Relaxed point defects in Mo2TeSe3 (P21/m)

Each is one defect in a periodic cell, named by the atoms that it adds and removes. Nearby atoms may have rearranged, and its site needn't be the most stable one. Unless it was free, the lattice is the bulk crystal's, which may come from another functional.

One interstitial Mo atom (Mo25Se36Te12, charge +1, atomic moments summing to 2.8 μB), loosely relaxed in r2SCAN+rVV10:
73
Lattice="-11.6324 0 -0.083 -5.8162 10.0881 -0.0415 -0.1017 0 -13.5109" pbc="T T T"
Mo -10.218 9.261 -13.559
Se -12.222 2.549 -11.98
Se -6.415 2.544 -11.953
Se -12.238 5.89 -11.984
Se -6.403 5.885 -11.954
Se -15.159 7.573 -11.959
Se -6.412 9.268 -11.957
Se -9.339 0.854 -11.921
Se -9.323 4.194 -11.917
Se -3.498 4.226 -11.86
Se -9.326 7.549 -11.875
Se -12.23 9.269 -11.948
Se -3.503 0.91 -11.843
Mo -11.306 0.859 -10.324
Mo -8.335 2.526 -10.298
Mo -11.299 4.223 -10.317
Mo -5.488 4.214 -10.281
Mo -14.155 5.908 -10.328
Mo -8.312 5.86 -10.292
Mo -11.317 7.539 -10.294
Mo -5.498 7.578 -10.287
Mo -14.188 9.258 -10.334
Mo -8.318 9.267 -10.285
Mo -5.499 0.904 -10.25
Mo -2.493 2.566 -10.217
Se -12.229 2.541 -8.658
Se -12.258 5.883 -8.651
Se -12.258 9.259 -8.679
Se -6.443 2.556 -8.616
Se -6.427 5.894 -8.631
Se -6.429 9.262 -8.632
Te -15.189 7.582 -8.474
Te -9.364 0.849 -8.437
Te -3.535 0.856 -8.378
Te -9.354 4.205 -8.432
Te -3.546 4.229 -8.38
Te -9.344 7.566 -8.436
Te -14.028 5.87 -5.256
Te -8.199 2.515 -5.204
Te -2.369 2.521 -5.187
Te -8.187 5.861 -5.226
Te -14.02 9.239 -5.247
Te -8.178 9.243 -5.204
Se -11.103 0.829 -5.006
Se -5.318 0.849 -4.964
Se -11.122 4.179 -5.016
Se -5.312 4.21 -4.97
Se -11.133 7.548 -5.027
Se -5.295 7.565 -4.959
Mo -12.07 2.498 -3.364
Mo -12.086 5.848 -3.393
Mo -9.217 7.511 -3.381
Mo -15.026 7.554 -3.377
Mo -12.084 9.227 -3.377
Mo -9.205 0.834 -3.331
Mo -3.396 0.866 -3.331
Mo -6.267 2.553 -3.323
Mo -9.218 4.2 -3.344
Mo -3.41 4.183 -3.309
Mo -6.261 5.886 -3.316
Mo -6.211 9.247 -3.311
Se -14.048 5.858 -1.771
Se -14.038 9.233 -1.754
Se -8.231 9.226 -1.784
Se -11.124 0.842 -1.684
Se -5.338 0.844 -1.683
Se -8.234 2.532 -1.716
Se -2.41 2.517 -1.682
Se -11.152 4.185 -1.706
Se -5.332 4.218 -1.652
Se -8.233 5.874 -1.716
Se -11.143 7.522 -1.714
Se -5.314 7.554 -1.646

Se in place of one Mo atom (Mo23Se37Te12, charge -2), relaxed in r2SCAN+rVV10:
72
Lattice="-11.6324 0 -0.083 -5.8162 10.0881 -0.0415 -0.1017 0 -13.5109" pbc="T T T"
Se -9.516 0.669 -12.082
Se -12.202 2.554 -11.98
Se -6.191 2.619 -12.046
Se -12.218 5.934 -12.012
Se -6.43 5.896 -11.956
Se -15.152 7.53 -11.981
Se -6.464 9.199 -11.986
Se -12.229 9.276 -12.003
Se -3.461 0.856 -11.908
Se -3.418 4.236 -11.926
Se -9.359 4.268 -11.898
Se -9.343 7.594 -11.938
Se -8.046 1.848 -10.471
Mo -11.404 0.772 -10.353
Mo -14.21 9.212 -10.374
Mo -5.398 0.87 -10.315
Mo -2.507 2.543 -10.271
Mo -11.336 4.276 -10.332
Mo -5.353 4.276 -10.323
Mo -14.129 5.905 -10.35
Mo -8.356 5.948 -10.316
Mo -11.302 7.595 -10.332
Mo -5.497 7.562 -10.297
Mo -8.346 9.261 -10.309
Se -12.225 2.541 -8.717
Se -6.331 2.595 -8.666
Se -12.243 5.929 -8.665
Se -6.449 5.879 -8.674
Se -12.267 9.298 -8.715
Se -6.459 9.214 -8.623
Te -15.185 7.566 -8.489
Te -9.466 0.785 -8.39
Te -3.526 0.863 -8.396
Te -3.492 4.223 -8.386
Te -9.391 4.265 -8.409
Te -9.372 7.574 -8.437
Te -8.199 2.527 -5.184
Te -14.014 5.888 -5.217
Te -8.197 5.884 -5.195
Te -14.016 9.254 -5.224
Te -8.2 9.252 -5.178
Te -2.381 2.526 -5.139
Se -11.119 0.847 -4.978
Se -11.119 4.204 -4.979
Se -11.12 7.566 -4.979
Se -5.308 0.844 -4.935
Se -5.306 4.208 -4.933
Se -5.308 7.568 -4.937
Mo -15.033 7.57 -3.36
Mo -9.218 0.844 -3.315
Mo -3.401 0.845 -3.275
Mo -12.071 2.524 -3.33
Mo -6.257 2.525 -3.289
Mo -9.217 4.209 -3.319
Mo -3.4 4.205 -3.273
Mo -12.068 5.883 -3.332
Mo -6.26 5.889 -3.288
Mo -9.214 7.562 -3.319
Mo -12.071 9.245 -3.334
Mo -6.254 9.253 -3.294
Se -11.147 0.842 -1.668
Se -8.231 2.528 -1.69
Se -11.139 4.204 -1.663
Se -14.043 5.888 -1.737
Se -8.232 5.884 -1.687
Se -11.141 7.563 -1.67
Se -14.043 9.249 -1.736
Se -8.23 9.248 -1.697
Se -5.331 0.839 -1.629
Se -2.412 2.525 -1.649
Se -5.328 4.206 -1.627
Se -5.329 7.571 -1.626

Se in place of one Mo atom (Mo23Se37Te12, charge -1, atomic moments summing to 0.8 μB), relaxed in r2SCAN+rVV10:
72
Lattice="-11.6324 0 -0.083 -5.8162 10.0881 -0.0415 -0.1017 0 -13.5109" pbc="T T T"
Se -9.511 0.669 -12.075
Se -6.172 2.608 -12.073
Se -12.198 2.557 -11.988
Se -12.232 5.94 -12.01
Se -6.438 5.887 -11.957
Se -15.161 7.529 -11.994
Se -6.472 9.192 -11.986
Se -12.229 9.27 -12.013
Se -3.456 0.854 -11.914
Se -3.42 4.235 -11.926
Se -9.349 7.599 -11.94
Se -9.351 4.244 -11.836
Se -7.992 1.828 -10.461
Mo -11.401 0.768 -10.362
Mo -14.142 5.914 -10.354
Mo -14.209 9.2 -10.382
Mo -5.395 0.865 -10.325
Mo -2.502 2.54 -10.276
Mo -11.329 4.288 -10.332
Mo -5.356 4.266 -10.327
Mo -8.373 5.95 -10.309
Mo -11.307 7.596 -10.333
Mo -5.498 7.555 -10.301
Mo -8.357 9.259 -10.312
Se -12.224 2.542 -8.721
Se -6.319 2.596 -8.668
Se -12.256 5.936 -8.668
Se -6.449 5.872 -8.677
Se -12.27 9.295 -8.716
Se -6.47 9.206 -8.635
Te -15.193 7.566 -8.489
Te -9.464 0.803 -8.432
Te -3.527 0.863 -8.4
Te -3.487 4.222 -8.392
Te -9.411 4.294 -8.392
Te -9.383 7.584 -8.431
Te -8.198 2.528 -5.181
Te -14.014 5.89 -5.215
Te -8.196 5.888 -5.188
Te -14.016 9.256 -5.22
Te -8.198 9.254 -5.174
Te -2.378 2.529 -5.133
Se -11.119 0.848 -4.973
Se -11.12 4.205 -4.975
Se -11.12 7.567 -4.977
Se -5.306 0.845 -4.933
Se -5.305 4.209 -4.931
Se -5.308 7.569 -4.932
Mo -15.032 7.57 -3.357
Mo -9.215 0.846 -3.312
Mo -3.4 0.846 -3.273
Mo -12.07 2.527 -3.326
Mo -6.256 2.525 -3.288
Mo -9.216 4.21 -3.318
Mo -3.399 4.207 -3.272
Mo -12.068 5.885 -3.331
Mo -6.259 5.888 -3.286
Mo -9.214 7.565 -3.317
Mo -12.07 9.246 -3.334
Mo -6.255 9.252 -3.29
Se -11.146 0.842 -1.667
Se -8.229 2.53 -1.69
Se -11.138 4.207 -1.661
Se -14.042 5.889 -1.735
Se -8.233 5.885 -1.688
Se -11.141 7.565 -1.67
Se -14.042 9.249 -1.736
Se -8.23 9.249 -1.696
Se -5.329 0.839 -1.629
Se -2.412 2.526 -1.649
Se -5.327 4.206 -1.627
Se -5.328 7.569 -1.626

Te in place of one Mo atom (Mo23Se36Te13, charge -2), relaxed in r2SCAN+rVV10:
72
Lattice="-11.6324 0 -0.083 -5.8162 10.0881 -0.0415 -0.1017 0 -13.5109" pbc="T T T"
Se -12.295 2.717 -12.055
Se -6.549 8.97 -12.133
Se -9.168 0.869 -11.965
Se -6.345 2.527 -11.96
Se -6.44 5.811 -11.965
Se -12.267 5.968 -12.021
Se -12.181 9.283 -12.013
Se -3.468 0.85 -11.866
Se -9.337 4.189 -11.907
Se -3.515 4.261 -11.906
Se -9.37 7.53 -11.922
Se -15.166 7.619 -11.936
Te -11.542 0.665 -10.449
Mo -5.448 0.852 -10.281
Mo -8.232 2.558 -10.305
Mo -2.581 2.609 -10.267
Mo -5.457 4.207 -10.284
Mo -11.332 4.356 -10.338
Mo -14.167 5.919 -10.344
Mo -8.355 5.858 -10.3
Mo -5.541 7.455 -10.288
Mo -11.325 7.602 -10.325
Mo -8.381 9.179 -10.303
Mo -14.059 9.256 -10.348
Se -12.282 5.955 -8.657
Se -12.214 9.282 -8.655
Se -6.377 2.527 -8.621
Se -12.303 2.694 -8.649
Se -6.459 5.823 -8.622
Te -9.382 4.173 -8.47
Te -15.204 7.631 -8.519
Se -6.549 8.994 -8.471
Te -9.25 0.859 -8.411
Te -3.481 0.852 -8.421
Te -3.536 4.251 -8.381
Te -9.391 7.538 -8.441
Te -8.201 2.523 -5.196
Te -14.015 5.884 -5.235
Te -8.203 5.883 -5.196
Te -14.018 9.246 -5.239
Te -8.203 9.248 -5.188
Te -2.383 2.519 -5.148
Se -11.123 0.839 -4.987
Se -11.123 4.201 -4.985
Se -11.126 7.563 -4.985
Se -5.309 0.84 -4.95
Se -5.308 4.201 -4.945
Se -5.307 7.565 -4.946
Mo -15.031 7.561 -3.37
Mo -9.214 0.84 -3.329
Mo -3.406 0.838 -3.285
Mo -12.073 2.519 -3.341
Mo -6.261 2.518 -3.302
Mo -9.217 4.201 -3.324
Mo -3.4 4.202 -3.286
Mo -12.077 5.88 -3.342
Mo -6.259 5.883 -3.304
Mo -9.218 7.564 -3.328
Mo -12.077 9.246 -3.344
Mo -6.259 9.244 -3.301
Se -11.143 0.837 -1.676
Se -8.231 2.52 -1.701
Se -2.416 2.519 -1.662
Se -11.145 4.201 -1.678
Se -14.049 5.882 -1.743
Se -8.231 5.884 -1.7
Se -11.148 7.564 -1.681
Se -14.05 9.246 -1.745
Se -8.235 9.247 -1.705
Se -5.334 0.837 -1.638
Se -5.33 4.199 -1.641
Se -5.326 7.559 -1.641

Te in place of one Mo atom (Mo23Se36Te13, charge -1, atomic moments summing to 0.8 μB), loosely relaxed in r2SCAN+rVV10:
72
Lattice="-11.6324 0 -0.083 -5.8162 10.0881 -0.0415 -0.1017 0 -13.5109" pbc="T T T"
Se -12.308 2.733 -12.067
Se -6.54 8.975 -12.125
Se -6.324 2.53 -11.963
Se -6.443 5.809 -11.971
Se -12.27 5.986 -12.025
Se -15.166 7.611 -11.952
Se -12.177 9.281 -12.018
Se -3.47 0.845 -11.881
Se -9.17 0.867 -11.946
Se -9.349 4.167 -11.896
Se -3.514 4.263 -11.912
Se -9.361 7.524 -11.936
Te -11.588 0.684 -10.436
Mo -14.063 9.241 -10.354
Mo -5.44 0.85 -10.285
Mo -8.207 2.52 -10.312
Mo -2.59 2.601 -10.275
Mo -5.451 4.217 -10.287
Mo -11.37 4.362 -10.343
Mo -14.171 5.924 -10.349
Mo -8.356 5.856 -10.304
Mo -5.53 7.448 -10.295
Mo -11.304 7.61 -10.331
Mo -8.388 9.178 -10.311
Se -12.312 2.712 -8.658
Se -12.287 5.975 -8.662
Se -12.211 9.28 -8.66
Se -6.355 2.53 -8.625
Se -6.461 5.821 -8.627
Te -9.387 4.159 -8.485
Te -15.203 7.623 -8.514
Se -6.544 8.995 -8.496
Te -3.482 0.846 -8.416
Te -9.25 0.859 -8.443
Te -3.532 4.252 -8.382
Te -9.385 7.533 -8.439
Te -8.199 2.523 -5.188
Te -14.015 5.886 -5.227
Te -8.202 5.882 -5.186
Te -14.016 9.248 -5.229
Te -8.202 9.248 -5.18
Te -2.383 2.52 -5.142
Se -11.122 0.84 -4.982
Se -11.123 4.202 -4.981
Se -11.125 7.565 -4.98
Se -5.308 0.841 -4.944
Se -5.308 4.202 -4.94
Se -5.307 7.566 -4.94
Mo -15.032 7.564 -3.365
Mo -9.215 0.84 -3.323
Mo -3.406 0.84 -3.28
Mo -12.073 2.52 -3.337
Mo -6.26 2.519 -3.298
Mo -9.218 4.2 -3.321
Mo -3.401 4.203 -3.282
Mo -12.075 5.881 -3.338
Mo -6.259 5.882 -3.299
Mo -9.219 7.563 -3.322
Mo -12.076 9.247 -3.339
Mo -6.257 9.245 -3.296
Se -11.144 0.838 -1.672
Se -8.23 2.52 -1.696
Se -2.416 2.52 -1.659
Se -11.146 4.202 -1.674
Se -14.048 5.883 -1.741
Se -8.232 5.881 -1.698
Se -11.148 7.564 -1.677
Se -14.048 9.247 -1.74
Se -8.235 9.247 -1.703
Se -5.334 0.838 -1.634
Se -5.329 4.2 -1.637
Se -5.327 7.56 -1.638

Mo in place of one Se atom (Mo25Se35Te12, charge -2, atomic moments summing to 1.6 μB), loosely relaxed in r2SCAN+rVV10:
72
Lattice="-11.6324 0 -0.083 -5.8162 10.0881 -0.0415 -0.1017 0 -13.5109" pbc="T T T"
Se -6.508 6.064 -12.088
Se -12.321 9.08 -12.135
Se -12.254 5.806 -11.993
Se -9.309 0.857 -11.912
Se -3.465 0.862 -11.896
Se -12.208 2.527 -11.938
Se -9.311 4.204 -11.909
Se -3.484 4.188 -11.885
Se -15.184 7.541 -11.945
Se -9.37 7.602 -11.904
Se -6.432 9.332 -11.949
Se -6.315 2.526 -11.788
Mo -5.484 0.515 -10.396
Mo -5.507 4.534 -10.384
Mo -14.148 9.216 -10.365
Mo -11.279 0.859 -10.29
Mo -8.316 2.529 -10.292
Mo -11.282 4.201 -10.29
Mo -14.168 5.842 -10.336
Mo -8.331 5.93 -10.319
Mo -11.382 7.494 -10.346
Mo -5.561 7.65 -10.303
Mo -8.352 9.298 -10.293
Mo -2.478 2.525 -10.192
Mo -5.816 2.519 -9.054
Se -12.294 9.149 -8.67
Se -12.201 2.528 -8.622
Se -12.275 5.846 -8.645
Se -6.478 6.001 -8.625
Se -6.454 9.298 -8.611
Te -15.217 7.57 -8.518
Te -9.405 7.57 -8.478
Te -9.247 0.856 -8.434
Te -9.251 4.197 -8.43
Te -3.619 0.852 -8.348
Te -3.628 4.199 -8.349
Te -8.179 2.515 -5.21
Te -2.391 2.517 -5.151
Te -14.018 5.878 -5.235
Te -8.198 5.882 -5.192
Te -14.011 9.237 -5.235
Te -8.203 9.244 -5.192
Se -11.119 0.836 -4.995
Se -11.12 4.197 -4.996
Se -11.122 7.56 -4.987
Se -5.31 0.835 -4.939
Se -5.309 4.196 -4.935
Se -5.306 7.56 -4.944
Mo -12.072 2.515 -3.353
Mo -15.031 7.56 -3.369
Mo -9.211 0.838 -3.335
Mo -3.404 0.835 -3.279
Mo -6.254 2.514 -3.291
Mo -9.215 4.192 -3.335
Mo -3.4 4.196 -3.28
Mo -12.074 5.874 -3.346
Mo -6.26 5.88 -3.296
Mo -9.217 7.557 -3.328
Mo -12.075 9.239 -3.337
Mo -6.255 9.245 -3.305
Se -11.141 0.837 -1.686
Se -8.228 2.515 -1.701
Se -2.409 2.515 -1.662
Se -11.142 4.191 -1.685
Se -14.045 5.879 -1.743
Se -8.238 5.873 -1.707
Se -11.144 7.55 -1.68
Se -14.053 9.244 -1.747
Se -8.229 9.24 -1.703
Se -5.331 0.83 -1.625
Se -5.329 4.197 -1.627
Se -5.328 7.566 -1.639

Mo in place of one Se atom (Mo25Se35Te12, charge +1, atomic moments summing to 0.9 μB), relaxed in r2SCAN+rVV10:
72
Lattice="-11.6324 0 -0.083 -5.8162 10.0881 -0.0415 -0.1017 0 -13.5109" pbc="T T T"
Se -6.433 2.526 -12.108
Se -9.355 0.793 -11.968
Se -12.24 2.529 -11.971
Se -9.356 4.266 -11.975
Se -12.258 5.867 -11.958
Se -6.443 5.911 -11.951
Se -15.181 7.526 -11.971
Se -12.258 9.235 -11.994
Se -9.359 7.62 -11.924
Se -6.449 9.286 -11.915
Se -3.561 0.872 -11.843
Se -3.557 4.18 -11.848
Mo -8.294 2.534 -10.437
Mo -14.176 9.203 -10.369
Mo -11.288 0.875 -10.313
Mo -5.621 0.945 -10.301
Mo -5.62 4.105 -10.309
Mo -11.286 4.188 -10.318
Mo -14.207 5.87 -10.322
Mo -8.36 5.932 -10.321
Mo -11.313 7.567 -10.323
Mo -5.502 7.579 -10.284
Mo -8.39 9.276 -10.273
Mo -2.535 2.528 -10.228
Se -12.247 2.533 -8.657
Se -12.267 5.864 -8.679
Se -6.473 5.874 -8.659
Se -12.294 9.263 -8.7
Se -6.45 9.279 -8.635
Mo -6.752 2.527 -8.459
Te -15.207 7.555 -8.469
Te -9.25 0.85 -8.449
Te -3.667 0.899 -8.381
Te -9.259 4.202 -8.444
Te -3.666 4.157 -8.387
Te -9.383 7.584 -8.424
Te -8.098 2.515 -5.206
Te -2.342 2.516 -5.151
Te -13.977 5.872 -5.238
Te -8.152 5.89 -5.2
Te -13.971 9.226 -5.24
Te -8.159 9.247 -5.196
Se -11.079 0.833 -5.01
Se -11.079 4.198 -5.01
Se -11.082 7.562 -4.996
Se -5.267 7.558 -4.953
Se -5.261 0.835 -4.937
Se -5.26 4.194 -4.937
Mo -9.169 0.831 -3.357
Mo -12.022 2.514 -3.364
Mo -9.169 4.198 -3.357
Mo -12.029 5.875 -3.359
Mo -14.994 7.555 -3.377
Mo -3.354 0.833 -3.287
Mo -6.2 2.513 -3.291
Mo -3.354 4.196 -3.286
Mo -6.216 5.879 -3.308
Mo -9.177 7.561 -3.338
Mo -12.032 9.236 -3.35
Mo -6.213 9.242 -3.316
Se -13.999 5.879 -1.753
Se -14.011 9.243 -1.762
Se -11.093 0.834 -1.703
Se -8.195 2.514 -1.73
Se -2.359 2.515 -1.67
Se -11.094 4.194 -1.703
Se -8.196 5.873 -1.72
Se -11.106 7.552 -1.69
Se -8.183 9.238 -1.712
Se -5.282 0.821 -1.639
Se -5.281 4.204 -1.638
Se -5.291 7.561 -1.647

Mo in place of one Se atom (Mo25Se35Te12, charge -1, atomic moments summing to 0.8 μB), loosely relaxed in r2SCAN+rVV10:
72
Lattice="-11.6324 0 -0.083 -5.8162 10.0881 -0.0415 -0.1017 0 -13.5109" pbc="T T T"
Se -6.504 6.059 -12.088
Se -12.314 9.088 -12.133
Se -12.258 5.814 -11.989
Se -15.178 7.551 -11.966
Se -9.314 0.861 -11.915
Se -3.463 0.859 -11.903
Se -12.233 2.529 -11.939
Se -9.316 4.201 -11.914
Se -3.481 4.19 -11.895
Se -9.367 7.592 -11.924
Se -6.437 9.325 -11.949
Se -6.313 2.527 -11.813
Mo -5.474 0.527 -10.401
Mo -5.498 4.523 -10.393
Mo -11.359 7.501 -10.351
Mo -14.155 9.213 -10.369
Mo -11.29 0.862 -10.299
Mo -8.301 2.531 -10.303
Mo -11.288 4.197 -10.298
Mo -14.187 5.859 -10.343
Mo -8.339 5.934 -10.324
Mo -5.538 7.645 -10.31
Mo -8.369 9.278 -10.297
Mo -2.515 2.523 -10.185
Mo -5.805 2.522 -9.066
Se -12.279 5.85 -8.662
Se -12.292 9.155 -8.68
Se -12.218 2.528 -8.636
Se -6.474 5.997 -8.639
Se -6.456 9.292 -8.625
Te -15.214 7.576 -8.511
Te -9.402 7.561 -8.468
Te -9.251 0.856 -8.445
Te -9.253 4.198 -8.437
Te -3.615 0.844 -8.342
Te -3.625 4.209 -8.343
Te -8.179 2.514 -5.189
Te -14.016 5.881 -5.226
Te -8.195 5.881 -5.185
Te -14.011 9.239 -5.225
Te -8.2 9.242 -5.185
Te -2.388 2.517 -5.142
Se -11.118 0.835 -4.988
Se -11.118 4.198 -4.988
Se -11.122 7.56 -4.98
Se -5.309 0.834 -4.93
Se -5.309 4.196 -4.929
Se -5.306 7.56 -4.939
Mo -15.032 7.56 -3.364
Mo -9.212 0.836 -3.327
Mo -3.401 0.832 -3.277
Mo -12.069 2.514 -3.346
Mo -6.253 2.514 -3.284
Mo -9.212 4.193 -3.329
Mo -3.401 4.198 -3.276
Mo -12.072 5.874 -3.34
Mo -6.257 5.879 -3.291
Mo -9.215 7.557 -3.323
Mo -12.074 9.238 -3.331
Mo -6.255 9.243 -3.3
Se -11.142 0.836 -1.68
Se -8.229 2.515 -1.694
Se -2.409 2.515 -1.661
Se -11.141 4.19 -1.68
Se -14.044 5.879 -1.739
Se -8.235 5.873 -1.701
Se -11.142 7.55 -1.676
Se -14.051 9.243 -1.741
Se -8.228 9.238 -1.699
Se -5.328 0.829 -1.622
Se -5.327 4.198 -1.622
Se -5.327 7.565 -1.635

Mo in place of one Se atom (Mo25Se35Te12, charge -3, atomic moments summing to 0.8 μB), loosely relaxed in r2SCAN+rVV10:
72
Lattice="-11.6324 0 -0.083 -5.8162 10.0881 -0.0415 -0.1017 0 -13.5109" pbc="T T T"
Se -6.511 6.063 -12.085
Se -12.322 9.083 -12.13
Se -12.256 5.806 -11.989
Se -9.309 0.856 -11.903
Se -3.472 0.865 -11.884
Se -12.211 2.528 -11.938
Se -9.311 4.203 -11.902
Se -3.493 4.186 -11.87
Se -15.184 7.541 -11.947
Se -9.371 7.604 -11.905
Se -6.434 9.334 -11.94
Se -6.323 2.524 -11.81
Mo -5.496 0.529 -10.385
Mo -5.522 4.521 -10.376
Mo -14.15 9.211 -10.361
Mo -11.28 0.868 -10.285
Mo -8.306 2.529 -10.286
Mo -11.285 4.198 -10.285
Mo -14.172 5.847 -10.333
Mo -8.336 5.936 -10.315
Mo -11.377 7.496 -10.344
Mo -5.554 7.645 -10.303
Mo -8.362 9.295 -10.288
Mo -2.468 2.525 -10.181
Mo -5.797 2.523 -9.039
Se -12.296 9.149 -8.667
Se -12.197 2.53 -8.607
Se -12.277 5.85 -8.643
Se -6.48 6.001 -8.624
Se -6.453 9.297 -8.614
Te -15.217 7.572 -8.509
Te -9.409 7.569 -8.467
Te -9.242 0.859 -8.427
Te -9.249 4.197 -8.425
Te -3.616 0.853 -8.337
Te -3.624 4.202 -8.336
Te -8.169 2.51 -5.233
Te -2.393 2.516 -5.164
Te -14.017 5.879 -5.243
Te -8.199 5.876 -5.201
Te -14.005 9.238 -5.25
Te -8.207 9.244 -5.195
Se -11.117 0.835 -4.997
Se -5.313 0.836 -4.955
Se -11.124 4.195 -5.006
Se -11.12 7.561 -4.995
Se -5.307 4.19 -4.944
Se -5.303 7.559 -4.941
Mo -12.068 2.516 -3.357
Mo -12.075 5.875 -3.351
Mo -15.025 7.558 -3.37
Mo -9.203 0.844 -3.342
Mo -3.416 0.837 -3.28
Mo -6.248 2.508 -3.296
Mo -9.217 4.188 -3.341
Mo -3.398 4.193 -3.282
Mo -6.259 5.871 -3.299
Mo -9.218 7.558 -3.33
Mo -12.071 9.244 -3.341
Mo -6.255 9.248 -3.306
Se -14.052 9.248 -1.753
Se -11.136 0.839 -1.691
Se -8.224 2.518 -1.704
Se -2.407 2.513 -1.665
Se -11.142 4.192 -1.688
Se -14.045 5.877 -1.744
Se -8.24 5.87 -1.714
Se -11.144 7.551 -1.682
Se -8.233 9.241 -1.708
Se -5.334 0.831 -1.618
Se -5.327 4.192 -1.63
Se -5.327 7.562 -1.646

Mo in place of one Te atom (Mo25Se36Te11, charge -2, atomic moments summing to 1.6 μB), loosely relaxed in r2SCAN+rVV10:
72
Lattice="-11.6324 0 -0.083 -5.8162 10.0881 -0.0415 -0.1017 0 -13.5109" pbc="T T T"
Se -12.336 2.721 -12.136
Se -12.037 9.248 -12.102
Se -12.232 5.943 -11.96
Se -15.163 7.558 -11.954
Se -6.422 2.506 -11.926
Se -9.327 4.175 -11.889
Se -3.561 4.276 -11.855
Se -6.425 5.869 -11.884
Se -9.252 7.547 -11.89
Se -6.414 9.215 -11.943
Se -9.381 0.765 -11.832
Se -3.465 0.86 -11.846
Mo -11.552 1.047 -10.465
Mo -13.908 9.155 -10.431
Mo -5.455 0.821 -10.283
Mo -8.364 2.455 -10.291
Mo -2.543 2.624 -10.262
Mo -11.339 4.224 -10.331
Mo -14.169 5.936 -10.313
Mo -11.214 7.595 -10.316
Mo -8.292 9.243 -10.271
Mo -5.511 4.188 -10.238
Mo -8.344 5.848 -10.244
Mo -5.498 7.524 -10.209
Mo -9.709 0.307 -9.06
Se -12.291 2.6 -8.662
Se -12.223 5.923 -8.684
Se -12.171 9.255 -8.654
Se -6.498 2.438 -8.618
Se -6.454 5.842 -8.573
Se -6.344 9.336 -8.609
Te -3.516 0.878 -8.414
Te -9.398 4.048 -8.419
Te -3.564 4.246 -8.37
Te -9.311 7.559 -8.399
Te -15.134 7.673 -8.413
Te -8.194 2.514 -5.203
Te -2.37 2.53 -5.15
Te -14.002 5.895 -5.235
Te -8.189 5.882 -5.198
Te -14.007 9.273 -5.239
Te -8.181 9.257 -5.194
Se -11.098 0.849 -4.999
Se -5.295 0.847 -4.953
Se -11.111 4.207 -4.993
Se -5.299 4.209 -4.952
Se -11.112 7.574 -4.99
Se -5.292 7.576 -4.957
Mo -15.021 7.577 -3.375
Mo -9.212 0.845 -3.318
Mo -3.393 0.846 -3.292
Mo -12.056 2.526 -3.345
Mo -6.245 2.525 -3.307
Mo -9.205 4.205 -3.334
Mo -3.395 4.212 -3.29
Mo -12.059 5.887 -3.349
Mo -6.246 5.891 -3.31
Mo -9.201 7.566 -3.334
Mo -12.059 9.257 -3.343
Mo -6.237 9.257 -3.306
Se -14.035 5.893 -1.751
Se -11.138 0.846 -1.672
Se -8.218 2.528 -1.701
Se -2.407 2.529 -1.671
Se -11.13 4.21 -1.685
Se -8.216 5.886 -1.708
Se -11.129 7.567 -1.686
Se -14.032 9.253 -1.741
Se -8.217 9.253 -1.711
Se -5.316 0.849 -1.641
Se -5.323 4.21 -1.641
Se -5.317 7.569 -1.645

Mo in place of one Te atom (Mo25Se36Te11, charge +1, atomic moments summing to 0.9 μB), relaxed in r2SCAN+rVV10:
72
Lattice="-11.6324 0 -0.083 -5.8162 10.0881 -0.0415 -0.1017 0 -13.5109" pbc="T T T"
Se -9.323 0.845 -12.148
Se -6.372 2.516 -11.983
Se -12.231 2.558 -12
Se -12.25 5.921 -11.976
Se -15.159 7.591 -11.968
Se -6.412 9.221 -11.958
Se -12.197 9.259 -12.017
Se -3.464 0.846 -11.886
Se -9.351 4.199 -11.938
Se -6.431 5.857 -11.939
Se -9.321 7.548 -11.885
Se -3.496 4.235 -11.841
Mo -11.157 0.849 -10.408
Mo -8.386 2.403 -10.397
Mo -14.2 9.388 -10.419
Mo -5.455 0.843 -10.314
Mo -2.501 2.525 -10.251
Mo -11.313 4.222 -10.329
Mo -5.501 4.194 -10.28
Mo -8.342 5.828 -10.28
Mo -14.157 5.952 -10.314
Mo -11.315 7.582 -10.318
Mo -5.5 7.553 -10.288
Mo -8.317 9.257 -10.295
Se -12.176 2.49 -8.702
Se -6.49 2.456 -8.678
Se -12.25 5.908 -8.665
Se -12.3 9.316 -8.711
Se -6.358 9.288 -8.669
Mo -9.399 0.88 -8.563
Se -6.439 5.862 -8.628
Te -15.199 7.737 -8.472
Te -3.531 0.846 -8.396
Te -9.377 4.045 -8.429
Te -3.541 4.226 -8.395
Te -9.353 7.552 -8.438
Te -8.204 2.499 -5.166
Te -14.013 5.89 -5.225
Te -8.196 5.876 -5.184
Te -8.191 9.244 -5.184
Te -14.02 9.263 -5.209
Te -2.375 2.523 -5.142
Se -11.099 0.838 -4.982
Se -11.119 4.204 -4.98
Se -11.118 7.566 -4.981
Se -5.297 0.838 -4.938
Se -5.301 4.198 -4.938
Se -5.304 7.558 -4.937
Mo -15.033 7.563 -3.361
Mo -9.215 0.837 -3.293
Mo -3.392 0.837 -3.281
Mo -12.067 2.52 -3.342
Mo -6.247 2.515 -3.295
Mo -9.217 4.199 -3.32
Mo -3.396 4.202 -3.281
Mo -12.069 5.885 -3.339
Mo -6.254 5.875 -3.294
Mo -9.212 7.56 -3.324
Mo -12.063 9.245 -3.337
Mo -6.25 9.242 -3.3
Se -11.155 0.836 -1.673
Se -8.22 2.527 -1.693
Se -2.407 2.522 -1.66
Se -11.145 4.202 -1.676
Se -14.043 5.882 -1.741
Se -8.228 5.879 -1.699
Se -11.136 7.562 -1.675
Se -14.035 9.235 -1.735
Se -8.223 9.241 -1.703
Se -5.317 0.835 -1.632
Se -5.322 4.197 -1.632
Se -5.329 7.557 -1.634
